Relaxed structures from a DFT study of these cases:
- the reaction C6H6N* + H2 → aniline + H* at a full inhibitor layer of aniline (bound by aniline → C6H6N* + ½ H2; 1.9 per nm²) on bare Ru(0001)
- H2 adsorbed on a full inhibitor layer of aniline (bound by aniline → C6H6N* + ½ H2; 1.9 per nm²) on bare Ru(0001)

They can include metastable forms and reference structures, such as a clean host or a free molecule. Learned potentials proposed many of the starting structures, and made any amorphous part.

A slab (C18H20N3Ru100), relaxed in r2SCAN+rVV10 with the first 50 atoms held:
141
Lattice="13.485 0 0 -6.7425 11.6784 0 0 0 25" pbc="T T F"
Ru 0 1.557 6
Ru 2.697 1.557 6
Ru 5.394 1.557 6
Ru 8.091 1.557 6
Ru 10.788 1.557 6
Ru -1.349 3.893 6
Ru 1.348 3.893 6
Ru 4.045 3.893 6
Ru 6.742 3.893 6
Ru 9.439 3.893 6
Ru -2.697 6.229 6
Ru 0 6.229 6
Ru 2.697 6.229 6
Ru 5.394 6.229 6
Ru 8.091 6.229 6
Ru -4.046 8.564 6
Ru -1.349 8.564 6
Ru 1.348 8.564 6
Ru 4.045 8.564 6
Ru 6.742 8.564 6
Ru -5.394 10.9 6
Ru -2.697 10.9 6
Ru 0 10.9 6
Ru 2.697 10.9 6
Ru 5.394 10.9 6
Ru 1.348 0.779 8.126
Ru 4.045 0.779 8.126
Ru 6.742 0.779 8.126
Ru 9.439 0.779 8.126
Ru 12.136 0.779 8.126
Ru 0 3.114 8.126
Ru 2.697 3.114 8.126
Ru 5.394 3.114 8.126
Ru 8.091 3.114 8.126
Ru 10.788 3.114 8.126
Ru -1.349 5.45 8.126
Ru 1.348 5.45 8.126
Ru 4.045 5.45 8.126
Ru 6.742 5.45 8.126
Ru 9.439 5.45 8.126
Ru -2.697 7.786 8.126
Ru 0 7.786 8.126
Ru 2.697 7.786 8.126
Ru 5.394 7.786 8.126
Ru 8.091 7.786 8.126
Ru -4.046 10.121 8.126
Ru -1.349 10.121 8.126
Ru 1.348 10.121 8.126
Ru 4.045 10.121 8.126
Ru 6.742 10.121 8.126
Ru 8.095 1.544 10.247
Ru 2.69 1.562 10.236
Ru -1.347 3.891 10.228
Ru 1.348 3.902 10.248
Ru 6.737 3.889 10.248
Ru 9.448 3.906 10.236
Ru 5.398 6.231 10.226
Ru -1.345 8.556 10.242
Ru 4.038 8.566 10.244
Ru 6.745 8.565 10.246
Ru -2.693 10.902 10.225
Ru 0 1.554 10.253
Ru 5.402 1.553 10.261
Ru 10.793 1.561 10.254
Ru 4.054 3.891 10.254
Ru -2.708 6.231 10.265
Ru 0.006 6.217 10.267
Ru 2.698 6.232 10.263
Ru 8.084 6.227 10.275
Ru -4.043 8.564 10.262
Ru 1.351 8.565 10.255
Ru -5.387 10.904 10.256
Ru -0.004 10.908 10.265
Ru 2.703 10.912 10.26
Ru 5.401 10.901 10.256
Ru 9.466 0.734 12.289
Ru 12.155 0.727 12.309
Ru 1.352 0.776 12.292
Ru 4.031 0.828 12.328
Ru 0.038 3.076 12.332
Ru 2.706 3.122 12.267
Ru 5.386 3.119 12.289
Ru 8.094 3.098 12.327
Ru 10.792 3.111 12.328
Ru 4.049 5.441 12.322
Ru 6.763 5.421 12.337
Ru -1.357 5.488 12.328
Ru 9.45 5.468 12.298
Ru -2.684 7.776 12.292
Ru 0.032 7.804 12.277
Ru 2.667 7.838 12.304
Ru 5.384 7.833 12.311
Ru 8.102 7.797 12.35
Ru -4.045 10.127 12.318
Ru -1.318 10.085 12.328
Ru 1.397 10.102 12.291
Ru 4.035 10.163 12.293
Ru 6.723 10.159 12.283
Ru 6.779 0.77 12.363
Ru 1.365 5.471 12.36
H 7.707 2.601 13.95
H 8.309 3.24 14.043
C 2.945 0.08 14.415
C -1.089 2.507 14.419
C -2.462 4.548 14.442
C 0.025 4.735 14.448
C 5.523 4.866 14.444
C 4.278 6.983 14.405
C 6.765 7.029 14.44
C 5.501 7.737 14.444
C -2.674 9.577 14.435
N 6.618 0.658 14.513
C 4.208 0.759 14.46
C 11.096 3.119 14.475
C 0.112 3.286 14.463
C -1.279 5.366 14.481
N 1.185 5.443 14.499
C 4.266 5.551 14.475
C 6.764 5.58 14.487
N 7.922 7.747 14.488
C -1.386 10.214 14.479
C -3.89 10.328 14.473
C -1.306 11.663 14.453
H 2.054 0.646 14.695
H 12.463 1.453 14.693
H 5.542 3.811 14.724
H 10.081 5.014 14.733
H 0.985 6.416 14.733
H 3.358 7.507 14.673
H -2.729 8.522 14.709
H 7.372 0.016 14.758
H 8.688 7.131 14.764
H -4.788 9.847 14.843
H 4.266 1.756 14.883
H 10.28 2.55 14.907
H 1.022 2.865 14.878
H 3.376 5.061 14.852
H 7.639 5.097 14.908
H -1.343 6.365 14.902
H 5.499 8.742 14.853
H -0.54 9.671 14.889

A slab (C18H20N3Ru100), relaxed in r2SCAN+rVV10 with the first 50 atoms held:
141
Lattice="13.485 0 0 -6.7425 11.6784 0 0 0 25" pbc="T T F"
Ru 0 1.557 6
Ru 2.697 1.557 6
Ru 5.394 1.557 6
Ru 8.091 1.557 6
Ru 10.788 1.557 6
Ru -1.349 3.893 6
Ru 1.348 3.893 6
Ru 4.045 3.893 6
Ru 6.742 3.893 6
Ru 9.439 3.893 6
Ru -2.697 6.229 6
Ru 0 6.229 6
Ru 2.697 6.229 6
Ru 5.394 6.229 6
Ru 8.091 6.229 6
Ru -4.046 8.564 6
Ru -1.349 8.564 6
Ru 1.348 8.564 6
Ru 4.045 8.564 6
Ru 6.742 8.564 6
Ru -5.394 10.9 6
Ru -2.697 10.9 6
Ru 0 10.9 6
Ru 2.697 10.9 6
Ru 5.394 10.9 6
Ru 1.348 0.779 8.126
Ru 4.045 0.779 8.126
Ru 6.742 0.779 8.126
Ru 9.439 0.779 8.126
Ru 12.136 0.779 8.126
Ru 0 3.114 8.126
Ru 2.697 3.114 8.126
Ru 5.394 3.114 8.126
Ru 8.091 3.114 8.126
Ru 10.788 3.114 8.126
Ru -1.349 5.45 8.126
Ru 1.348 5.45 8.126
Ru 4.045 5.45 8.126
Ru 6.742 5.45 8.126
Ru 9.439 5.45 8.126
Ru -2.697 7.786 8.126
Ru 0 7.786 8.126
Ru 2.697 7.786 8.126
Ru 5.394 7.786 8.126
Ru 8.091 7.786 8.126
Ru -4.046 10.121 8.126
Ru -1.349 10.121 8.126
Ru 1.348 10.121 8.126
Ru 4.045 10.121 8.126
Ru 6.742 10.121 8.126
Ru 8.096 1.543 10.245
Ru 2.69 1.562 10.236
Ru -1.347 3.891 10.227
Ru 1.348 3.902 10.249
Ru 6.737 3.889 10.249
Ru 9.449 3.906 10.237
Ru 5.398 6.231 10.226
Ru -1.345 8.557 10.242
Ru 4.039 8.566 10.244
Ru 6.746 8.565 10.246
Ru -2.693 10.902 10.225
Ru 0 1.554 10.253
Ru 5.403 1.552 10.262
Ru 10.793 1.56 10.254
Ru 4.053 3.891 10.254
Ru -2.708 6.23 10.265
Ru 0.006 6.217 10.267
Ru 2.698 6.233 10.262
Ru 8.084 6.227 10.274
Ru -4.043 8.564 10.263
Ru 1.351 8.564 10.255
Ru -5.387 10.904 10.256
Ru -0.004 10.908 10.265
Ru 2.703 10.912 10.26
Ru 5.401 10.901 10.256
Ru 9.467 0.733 12.289
Ru 12.154 0.727 12.309
Ru 1.352 0.777 12.292
Ru 4.032 0.829 12.329
Ru 0.038 3.077 12.33
Ru 2.707 3.122 12.268
Ru 5.386 3.119 12.288
Ru 8.098 3.101 12.326
Ru 10.792 3.11 12.325
Ru 4.049 5.442 12.32
Ru 6.762 5.42 12.341
Ru -1.358 5.489 12.329
Ru 9.451 5.469 12.298
Ru -2.684 7.776 12.292
Ru 0.033 7.803 12.278
Ru 2.667 7.837 12.304
Ru 5.384 7.832 12.309
Ru 8.102 7.798 12.349
Ru -4.045 10.127 12.317
Ru -1.318 10.086 12.328
Ru 1.398 10.102 12.291
Ru 4.035 10.163 12.293
Ru 6.724 10.159 12.284
Ru 6.78 0.77 12.364
Ru 1.365 5.47 12.359
H 7.764 2.547 13.942
H 8.266 3.268 14.043
C 2.95 0.08 14.416
C -1.098 2.511 14.419
C -2.463 4.558 14.444
C 0.024 4.735 14.448
C 5.535 4.862 14.446
C 4.276 6.972 14.405
C 6.763 7.033 14.441
C 5.495 7.734 14.443
C -2.672 9.576 14.435
N 6.624 0.652 14.515
C 4.215 0.757 14.462
C 11.089 3.128 14.474
C 0.105 3.285 14.463
C -1.278 5.37 14.482
N 1.187 5.438 14.499
C 4.273 5.541 14.473
C 6.77 5.585 14.491
N 7.917 7.756 14.488
C -1.383 10.21 14.48
C -3.886 10.328 14.472
C -1.301 11.658 14.454
H 2.061 0.647 14.697
H 12.449 1.457 14.693
H 5.56 3.808 14.726
H 10.081 5.027 14.733
H 0.989 6.412 14.734
H 3.353 7.491 14.673
H -2.728 8.52 14.709
H 7.377 0.008 14.757
H 8.684 7.145 14.768
H -4.784 9.849 14.844
H 4.274 1.753 14.886
H 10.269 2.563 14.9
H 1.013 2.86 14.877
H 3.386 5.045 14.85
H 7.648 5.109 14.912
H -1.336 6.37 14.902
H 5.486 8.738 14.851
H -0.536 9.664 14.886

A slab (C12H13N2Ru100), relaxed in r2SCAN+rVV10 with the first 50 atoms held:
127
Lattice="13.485 0 0 -6.7425 11.6784 0 0 0 25" pbc="T T F"
Ru 0 1.557 6
Ru 2.697 1.557 6
Ru 5.394 1.557 6
Ru 8.091 1.557 6
Ru 10.788 1.557 6
Ru -1.349 3.893 6
Ru 1.348 3.893 6
Ru 4.045 3.893 6
Ru 6.742 3.893 6
Ru 9.439 3.893 6
Ru -2.697 6.229 6
Ru 0 6.229 6
Ru 2.697 6.229 6
Ru 5.394 6.229 6
Ru 8.091 6.229 6
Ru -4.046 8.564 6
Ru -1.349 8.564 6
Ru 1.348 8.564 6
Ru 4.045 8.564 6
Ru 6.742 8.564 6
Ru -5.394 10.9 6
Ru -2.697 10.9 6
Ru 0 10.9 6
Ru 2.697 10.9 6
Ru 5.394 10.9 6
Ru 1.348 0.779 8.126
Ru 4.045 0.779 8.126
Ru 6.742 0.779 8.126
Ru 9.439 0.779 8.126
Ru 12.136 0.779 8.126
Ru 0 3.114 8.126
Ru 2.697 3.114 8.126
Ru 5.394 3.114 8.126
Ru 8.091 3.114 8.126
Ru 10.788 3.114 8.126
Ru -1.349 5.45 8.126
Ru 1.348 5.45 8.126
Ru 4.045 5.45 8.126
Ru 6.742 5.45 8.126
Ru 9.439 5.45 8.126
Ru -2.697 7.786 8.126
Ru 0 7.786 8.126
Ru 2.697 7.786 8.126
Ru 5.394 7.786 8.126
Ru 8.091 7.786 8.126
Ru -4.046 10.121 8.126
Ru -1.349 10.121 8.126
Ru 1.348 10.121 8.126
Ru 4.045 10.121 8.126
Ru 6.742 10.121 8.126
Ru 0 1.556 10.243
Ru 2.698 1.561 10.249
Ru 8.097 1.561 10.248
Ru -1.355 3.885 10.243
Ru 1.348 3.895 10.248
Ru 6.734 3.886 10.231
Ru 9.436 3.896 10.242
Ru -2.703 6.229 10.244
Ru 5.396 6.226 10.225
Ru -1.344 8.568 10.248
Ru 4.036 8.572 10.247
Ru 6.747 8.565 10.25
Ru 0.001 10.903 10.245
Ru 2.701 10.904 10.241
Ru 5.396 1.551 10.256
Ru 10.794 1.565 10.262
Ru 4.048 3.89 10.257
Ru -0.001 6.218 10.263
Ru 2.697 6.231 10.261
Ru 8.084 6.235 10.274
Ru -4.046 8.569 10.257
Ru 1.348 8.566 10.259
Ru -5.385 10.9 10.252
Ru -2.694 10.902 10.256
Ru 5.399 10.905 10.26
Ru 1.391 0.749 12.29
Ru 9.414 0.736 12.314
Ru 12.172 0.737 12.305
Ru 4.037 0.788 12.303
Ru 6.743 0.774 12.304
Ru 2.721 3.076 12.288
Ru 5.412 3.057 12.303
Ru 8.066 3.076 12.294
Ru 4.057 5.439 12.32
Ru 6.773 5.401 12.334
Ru -1.36 5.488 12.329
Ru 9.452 5.461 12.285
Ru -2.678 7.818 12.281
Ru -0.008 7.834 12.287
Ru 2.675 7.843 12.297
Ru 5.384 7.831 12.311
Ru 8.119 7.808 12.348
Ru -4.016 10.14 12.3
Ru -1.339 10.12 12.302
Ru 1.355 10.126 12.301
Ru 4.029 10.171 12.289
Ru 6.745 10.164 12.291
Ru 0.04 3.062 12.366
Ru 10.791 3.122 12.432
Ru 1.37 5.49 12.35
H 9.317 2.282 13.323
C 4.328 6.996 14.411
C 6.82 7.032 14.433
C 5.554 7.741 14.444
C -0.857 2.528 14.488
C 0.281 3.382 14.487
C -2.367 4.477 14.518
C 0.097 4.822 14.453
C 5.566 4.876 14.455
C -1.242 5.374 14.483
N 1.214 5.593 14.479
C 4.311 5.563 14.47
C 6.812 5.579 14.487
N 7.966 7.768 14.464
C 11.291 3.065 14.567
H 5.571 3.818 14.721
H 0.963 6.562 14.686
H 3.411 7.522 14.686
H -0.717 1.488 14.777
H 1.239 3.022 14.846
H 10.159 4.883 14.832
H 8.756 7.2 14.77
H 5.563 8.748 14.848
H 3.422 5.077 14.854
H 7.69 5.077 14.883
H -1.362 6.375 14.886
H 10.532 2.457 15.042

A slab (C18H18N3Ru100), relaxed in r2SCAN+rVV10 with the first 50 atoms held:
139
Lattice="13.485 0 0 -6.7425 11.6784 0 0 0 25" pbc="T T F"
Ru 0 1.557 6
Ru 2.697 1.557 6
Ru 5.394 1.557 6
Ru 8.091 1.557 6
Ru 10.788 1.557 6
Ru -1.349 3.893 6
Ru 1.348 3.893 6
Ru 4.045 3.893 6
Ru 6.742 3.893 6
Ru 9.439 3.893 6
Ru -2.697 6.229 6
Ru 0 6.229 6
Ru 2.697 6.229 6
Ru 5.394 6.229 6
Ru 8.091 6.229 6
Ru -4.046 8.564 6
Ru -1.349 8.564 6
Ru 1.348 8.564 6
Ru 4.045 8.564 6
Ru 6.742 8.564 6
Ru -5.394 10.9 6
Ru -2.697 10.9 6
Ru 0 10.9 6
Ru 2.697 10.9 6
Ru 5.394 10.9 6
Ru 1.348 0.779 8.126
Ru 4.045 0.779 8.126
Ru 6.742 0.779 8.126
Ru 9.439 0.779 8.126
Ru 12.136 0.779 8.126
Ru 0 3.114 8.126
Ru 2.697 3.114 8.126
Ru 5.394 3.114 8.126
Ru 8.091 3.114 8.126
Ru 10.788 3.114 8.126
Ru -1.349 5.45 8.126
Ru 1.348 5.45 8.126
Ru 4.045 5.45 8.126
Ru 6.742 5.45 8.126
Ru 9.439 5.45 8.126
Ru -2.697 7.786 8.126
Ru 0 7.786 8.126
Ru 2.697 7.786 8.126
Ru 5.394 7.786 8.126
Ru 8.091 7.786 8.126
Ru -4.046 10.121 8.126
Ru -1.349 10.121 8.126
Ru 1.348 10.121 8.126
Ru 4.045 10.121 8.126
Ru 6.742 10.121 8.126
Ru 2.69 1.562 10.238
Ru 8.097 1.552 10.249
Ru -1.35 3.892 10.226
Ru 1.346 3.901 10.25
Ru 4.053 3.893 10.25
Ru 6.744 3.882 10.247
Ru 9.44 3.899 10.25
Ru 5.397 6.229 10.225
Ru -1.344 8.556 10.242
Ru 4.04 8.565 10.246
Ru 6.746 8.563 10.249
Ru -2.693 10.901 10.226
Ru 5.399 1.548 10.261
Ru -0.005 1.553 10.255
Ru 10.798 1.556 10.257
Ru -2.706 6.231 10.261
Ru 0.006 6.218 10.268
Ru 2.698 6.232 10.263
Ru 8.084 6.233 10.275
Ru -4.043 8.564 10.263
Ru 1.35 8.565 10.258
Ru -5.388 10.903 10.256
Ru -0.002 10.907 10.264
Ru 2.701 10.91 10.258
Ru 5.399 10.9 10.259
Ru 12.149 0.72 12.314
Ru 1.344 0.777 12.294
Ru 4.029 0.831 12.32
Ru 9.449 0.753 12.292
Ru 0.035 3.085 12.317
Ru 2.703 3.12 12.268
Ru 5.411 3.112 12.292
Ru 8.112 3.088 12.271
Ru 10.771 3.102 12.343
Ru 4.051 5.439 12.32
Ru 6.778 5.399 12.341
Ru -1.361 5.49 12.331
Ru 9.447 5.455 12.296
Ru -2.678 7.784 12.29
Ru 0.037 7.803 12.281
Ru 2.664 7.836 12.304
Ru 5.391 7.821 12.312
Ru -4.046 10.131 12.317
Ru -1.313 10.085 12.344
Ru 1.398 10.105 12.293
Ru 4.037 10.158 12.298
Ru 6.722 10.156 12.286
Ru 6.777 0.799 12.36
Ru 1.365 5.464 12.361
Ru 8.109 7.791 12.354
C 2.944 0.048 14.407
C 5.44 0.057 14.446
C -1.199 2.524 14.428
C -2.488 4.615 14.447
C 0.004 4.708 14.445
C 5.559 4.8 14.429
C 4.306 6.915 14.421
C 6.796 6.965 14.444
C 5.528 7.67 14.445
C -2.585 9.595 14.447
C 4.18 0.778 14.45
N 6.594 0.782 14.494
C 11.015 3.184 14.495
C 0.035 3.257 14.452
C -1.276 5.386 14.483
N 1.19 5.378 14.497
C 4.298 5.485 14.473
C 6.799 5.516 14.491
N 7.945 7.697 14.49
C -3.835 10.295 14.471
C -1.325 10.282 14.492
H 2.031 0.581 14.683
H 12.318 1.468 14.699
H 5.584 3.742 14.699
H 10.072 5.117 14.734
H 3.388 7.436 14.699
H -2.599 8.54 14.726
H 7.375 0.19 14.774
H 3.411 4.986 14.848
H 1.022 6.351 14.753
H 8.72 7.094 14.764
H -4.713 9.782 14.847
H 4.194 1.777 14.872
H 10.166 2.652 14.909
H 0.925 2.798 14.871
H 7.674 5.017 14.898
H -1.299 6.389 14.899
H 5.528 8.672 14.862
H -0.455 9.778 14.9

A slab (C12H13N2Ru100), relaxed in r2SCAN+rVV10 with the first 50 atoms held:
127
Lattice="13.485 0 0 -6.7425 11.6784 0 0 0 25" pbc="T T F"
Ru 0 1.557 6
Ru 2.697 1.557 6
Ru 5.394 1.557 6
Ru 8.091 1.557 6
Ru 10.788 1.557 6
Ru -1.349 3.893 6
Ru 1.348 3.893 6
Ru 4.045 3.893 6
Ru 6.742 3.893 6
Ru 9.439 3.893 6
Ru -2.697 6.229 6
Ru 0 6.229 6
Ru 2.697 6.229 6
Ru 5.394 6.229 6
Ru 8.091 6.229 6
Ru -4.046 8.564 6
Ru -1.349 8.564 6
Ru 1.348 8.564 6
Ru 4.045 8.564 6
Ru 6.742 8.564 6
Ru -5.394 10.9 6
Ru -2.697 10.9 6
Ru 0 10.9 6
Ru 2.697 10.9 6
Ru 5.394 10.9 6
Ru 1.348 0.779 8.126
Ru 4.045 0.779 8.126
Ru 6.742 0.779 8.126
Ru 9.439 0.779 8.126
Ru 12.136 0.779 8.126
Ru 0 3.114 8.126
Ru 2.697 3.114 8.126
Ru 5.394 3.114 8.126
Ru 8.091 3.114 8.126
Ru 10.788 3.114 8.126
Ru -1.349 5.45 8.126
Ru 1.348 5.45 8.126
Ru 4.045 5.45 8.126
Ru 6.742 5.45 8.126
Ru 9.439 5.45 8.126
Ru -2.697 7.786 8.126
Ru 0 7.786 8.126
Ru 2.697 7.786 8.126
Ru 5.394 7.786 8.126
Ru 8.091 7.786 8.126
Ru -4.046 10.121 8.126
Ru -1.349 10.121 8.126
Ru 1.348 10.121 8.126
Ru 4.045 10.121 8.126
Ru 6.742 10.121 8.126
Ru 0.002 1.552 10.242
Ru 2.698 1.558 10.25
Ru 8.096 1.558 10.246
Ru -1.349 3.891 10.226
Ru 6.742 3.884 10.239
Ru 9.436 3.899 10.24
Ru -2.705 6.234 10.243
Ru 5.396 6.226 10.225
Ru -1.344 8.567 10.249
Ru 4.036 8.569 10.248
Ru 0.001 10.904 10.244
Ru 5.396 1.551 10.259
Ru 10.798 1.555 10.252
Ru 1.348 3.896 10.251
Ru 4.05 3.89 10.259
Ru 0.001 6.221 10.265
Ru 2.694 6.23 10.264
Ru 8.084 6.235 10.274
Ru -4.046 8.568 10.257
Ru 1.347 8.565 10.265
Ru 6.747 8.564 10.251
Ru -5.386 10.9 10.254
Ru -2.695 10.902 10.254
Ru 2.7 10.906 10.25
Ru 5.4 10.901 10.259
Ru 12.154 0.729 12.309
Ru 1.389 0.753 12.294
Ru 4.041 0.785 12.304
Ru 6.739 0.772 12.329
Ru 9.437 0.752 12.321
Ru 0.037 3.075 12.326
Ru 2.719 3.07 12.288
Ru 5.397 3.069 12.303
Ru 8.097 3.08 12.303
Ru 10.781 3.108 12.331
Ru 4.052 5.441 12.319
Ru 6.771 5.398 12.336
Ru -1.368 5.492 12.331
Ru 9.446 5.452 12.29
Ru -2.677 7.826 12.283
Ru -0.006 7.833 12.293
Ru 2.671 7.837 12.305
Ru 5.383 7.828 12.31
Ru -4.018 10.141 12.299
Ru -1.336 10.12 12.3
Ru 1.36 10.111 12.304
Ru 4.023 10.166 12.289
Ru 6.747 10.164 12.292
Ru 1.361 5.466 12.356
Ru 8.119 7.807 12.35
H 8.092 1.561 13.41
C -1.158 2.526 14.429
C -2.48 4.597 14.445
C 0.008 4.727 14.445
C 4.315 6.991 14.41
C 6.809 7.027 14.435
C 5.542 7.735 14.442
C 11.043 3.167 14.484
C 0.062 3.276 14.46
C 5.553 4.871 14.451
C -1.281 5.388 14.482
N 1.182 5.415 14.486
C 4.297 5.559 14.471
C 6.8 5.574 14.489
N 7.954 7.764 14.467
H 12.375 1.47 14.701
H 5.557 3.812 14.718
H 10.072 5.085 14.728
H 1 6.387 14.74
H 3.4 7.521 14.684
H 3.408 5.066 14.849
H 8.744 7.2 14.778
H 5.551 8.741 14.848
H 10.2 2.62 14.889
H 0.962 2.823 14.861
H 7.673 5.071 14.892
H -1.325 6.394 14.887

A slab (C12H13N2Ru100), relaxed in r2SCAN+rVV10 with the first 50 atoms held:
127
Lattice="13.485 0 0 -6.7425 11.6784 0 0 0 25" pbc="T T F"
Ru 0 1.557 6
Ru 2.697 1.557 6
Ru 5.394 1.557 6
Ru 8.091 1.557 6
Ru 10.788 1.557 6
Ru -1.348 3.893 6
Ru 1.348 3.893 6
Ru 4.045 3.893 6
Ru 6.742 3.893 6
Ru 9.44 3.893 6
Ru -2.697 6.228 6
Ru 0 6.228 6
Ru 2.697 6.228 6
Ru 5.394 6.228 6
Ru 8.091 6.228 6
Ru -4.045 8.564 6
Ru -1.348 8.564 6
Ru 1.348 8.564 6
Ru 4.045 8.564 6
Ru 6.742 8.564 6
Ru -5.394 10.9 6
Ru -2.697 10.9 6
Ru 0 10.9 6
Ru 2.697 10.9 6
Ru 5.394 10.9 6
Ru 1.348 0.779 8.126
Ru 4.045 0.779 8.126
Ru 6.742 0.779 8.126
Ru 9.44 0.779 8.126
Ru 12.136 0.779 8.126
Ru 0 3.114 8.126
Ru 2.697 3.114 8.126
Ru 5.394 3.114 8.126
Ru 8.091 3.114 8.126
Ru 10.788 3.114 8.126
Ru -1.348 5.45 8.126
Ru 1.348 5.45 8.126
Ru 4.045 5.45 8.126
Ru 6.742 5.45 8.126
Ru 9.44 5.45 8.126
Ru -2.697 7.786 8.126
Ru 0 7.786 8.126
Ru 2.697 7.786 8.126
Ru 5.394 7.786 8.126
Ru 8.091 7.786 8.126
Ru -4.045 10.121 8.126
Ru -1.348 10.121 8.126
Ru 1.348 10.121 8.126
Ru 4.045 10.121 8.126
Ru 6.742 10.121 8.126
Ru 0 1.552 10.243
Ru 8.095 1.557 10.248
Ru 10.799 1.559 10.247
Ru -1.351 3.891 10.227
Ru 6.741 3.884 10.245
Ru 9.436 3.899 10.239
Ru -2.705 6.233 10.242
Ru 5.396 6.225 10.226
Ru -1.344 8.568 10.248
Ru 4.035 8.57 10.247
Ru 2.7 1.559 10.252
Ru 5.393 1.554 10.255
Ru 1.348 3.896 10.251
Ru 4.051 3.892 10.257
Ru 0.002 6.223 10.265
Ru 2.694 6.23 10.266
Ru 8.083 6.236 10.276
Ru -4.047 8.568 10.257
Ru 1.348 8.561 10.257
Ru 6.749 8.565 10.25
Ru -5.385 10.902 10.252
Ru -2.693 10.904 10.256
Ru 0.002 10.905 10.25
Ru 2.698 10.91 10.261
Ru 5.4 10.903 10.259
Ru 12.156 0.728 12.31
Ru 1.389 0.752 12.294
Ru 4.035 0.787 12.306
Ru 6.739 0.797 12.326
Ru 9.434 0.769 12.317
Ru 0.034 3.077 12.324
Ru 2.72 3.073 12.289
Ru 5.415 3.06 12.309
Ru 8.093 3.082 12.279
Ru 10.766 3.104 12.338
Ru 4.052 5.44 12.322
Ru 6.77 5.402 12.34
Ru -1.367 5.49 12.329
Ru 9.447 5.453 12.291
Ru -2.678 7.826 12.28
Ru -0.01 7.837 12.29
Ru 2.671 7.837 12.303
Ru 5.383 7.829 12.306
Ru -4.018 10.142 12.298
Ru -1.347 10.112 12.304
Ru 1.364 10.104 12.329
Ru 4.037 10.16 12.291
Ru 6.747 10.167 12.29
Ru 1.359 5.466 12.359
Ru 8.118 7.808 12.352
H 1.347 11.669 13.391
C -1.173 2.524 14.422
C -2.492 4.597 14.445
C -0.003 4.725 14.443
C 4.308 6.988 14.412
C 6.801 7.028 14.435
C 5.533 7.735 14.44
C 11.029 3.166 14.487
C 0.049 3.274 14.455
C 5.548 4.871 14.455
C -1.292 5.386 14.481
N 1.172 5.413 14.486
C 4.291 5.557 14.475
C 6.794 5.575 14.493
N 7.945 7.768 14.468
H 12.361 1.469 14.695
H 5.554 3.813 14.723
H 10.062 5.088 14.732
H 0.991 6.385 14.741
H 3.391 7.517 14.682
H 8.735 7.206 14.783
H 5.541 8.741 14.844
H 10.19 2.622 14.906
H 0.946 2.82 14.864
H 3.402 5.063 14.85
H 7.668 5.076 14.901
H -1.336 6.395 14.88
